Relaxed structures: Fm-3m PbTe(100) on Pn-3m SiC2N4(100)

2 cells of PbTe(100) on 1 of SiC2N4(100), with [010] along [010]; the film is strained by +2.0% and +2.0% in the plane and −0.1% along its normal. The learned potential PET-MAD placed the film on the substrate, for up to three pairs of terminations. DFT then relaxed up to 6 Å on each side of the interface, with the rest of the substrate held and the rest of the film rigid, and the same atoms of each slab alone.

The strained slab of Fm-3m PbTe(100) alone (14 Pb and 14 Te atoms), relaxed in r2SCAN+rVV10:
28
Lattice="6.6394 0 0 0 6.6394 0 0 0 33.6" pbc="T T F"
Te 3.554 0.052 7.044
Te 0.318 3.39 7.04
Pb 0.385 0.159 7.176
Pb 3.516 3.519 7.182
Pb 0.274 3.413 10.148
Te 0.278 0.077 10.235
Pb 3.616 0.099 10.155
Te 3.612 3.395 10.233
Pb 0.284 0.111 13.547
Te 3.604 0.111 13.547
Te 0.284 3.43 13.547
Pb 3.604 3.43 13.547
Te 0.284 0.111 16.797
Pb 3.604 0.111 16.797
Pb 0.284 3.43 16.797
Te 3.604 3.43 16.797
Pb 0.284 0.111 20.047
Te 3.604 0.111 20.047
Te 0.284 3.43 20.047
Pb 3.604 3.43 20.047
Te 0.286 0.098 23.362
Te 3.606 3.418 23.362
Pb 3.614 0.108 23.46
Pb 0.294 3.428 23.46
Pb 0.282 0.127 26.413
Pb 3.602 3.446 26.413
Te 3.603 0.103 26.56
Te 0.283 3.422 26.56
